Relaxed crystal structures

Pb3O2(SeO3) (Cmc21), relaxed in r2SCAN+rVV10:
{"group": "Cmc2_1", "cell": {"a": 10.524, "b": 10.64, "c": 5.728}, "sites": [["Pb", "4a", 0, 0.1182, 0], ["Pb", "8b", 0.2469, 0.1146, 0.5007], ["Se", "4a", 0, 0.3721, 0.4457], ["O", "8b", 0.134, -0.0026, 0.2636], ["O", "8b", 0.1284, 0.4307, 0.5937], ["O", "4a", 0, 0.2198, 0.5336]]}

Bi2O2(SeO3) (Cm), relaxed in r2SCAN+rVV10:
{"group": "Cm", "cell": {"a": 5.721, "b": 14.656, "c": 4.094, "beta": 136.61}, "sites": [["Bi", "4b", 0, 0.167, 0], ["O", "4b", 0.5462, 0.2494, 0.5309], ["Se", "2a", 0.4631, 0, -0.0372], ["O", "2a", 0.4019, 0, 0.3075], ["O", "4b", 0.7281, 0.0936, 1.2023]]}

Lu2O2(SeO3) (Cc), relaxed in r2SCAN+rVV10:
{"group": "Cc", "cell": {"a": 14.216, "b": 3.915, "c": 7.551, "beta": 105.37}, "sites": [["Lu", "4a", 0.168, 0.475, 0.084], ["Lu", "4a", 0.8223, 0.4979, 0.9101], ["Se", "4a", -0.0057, 0.0566, 0.2587], ["O", "4a", 0.2372, -0.0225, 0.1161], ["O", "4a", 0.7528, 0.0122, 0.8746], ["O", "4a", -0.0053, 0.2555, 0.0555], ["O", "4a", 0.0914, 0.7923, 0.2863], ["O", "4a", 0.8979, 0.7887, 0.1892]]}

Bi2O2(SeO3) (Cc), relaxed in r2SCAN+rVV10:
{"group": "Cc", "cell": {"a": 15.116, "b": 3.951, "c": 7.96, "beta": 105.09}, "sites": [["Bi", "4a", 0.163, 0.482, 0.082], ["Bi", "4a", 0.8292, 0.4867, 0.9114], ["Se", "4a", 0.995, 0.0928, 0.268], ["O", "4a", 0.2438, 0.9904, 0.1215], ["O", "4a", 0.7457, 0.0231, 0.8728], ["O", "4a", 0.9917, 0.2492, 0.0676], ["O", "4a", 0.0899, 0.8426, 0.2983], ["O", "4a", 0.8992, 0.8444, 0.2106]]}

Bi2O2(SeO3) (Cmc21), relaxed in r2SCAN+rVV10:
{"group": "Cmc2_1", "cell": {"a": 14.419, "b": 5.916, "c": 5.705}, "sites": [["Bi", "8b", 0.1695, 0.2011, 0.25], ["Se", "4a", 0, 0.3062, 0.7618], ["O", "8b", 0.2535, -0.0158, 0.4753], ["O", "8b", 0.0969, 0.1688, 0.6573], ["O", "4a", 0, 0.2284, 0.0426]]}

Lu4O5Se (P-3m1), relaxed in r2SCAN+rVV10:
{"group": "P-3m1", "cell": {"a": 3.648, "c": 12.315}, "sites": [["Se", "1a", 0, 0, 0], ["Lu", "2d", "1/3", "2/3", 0.1592], ["Lu", "2d", "1/3", "2/3", 0.6124], ["O", "2d", "1/3", "2/3", 0.7944], ["O", "2d", "1/3", "2/3", 0.3421], ["O", "1b", 0, 0, 0.5]]}
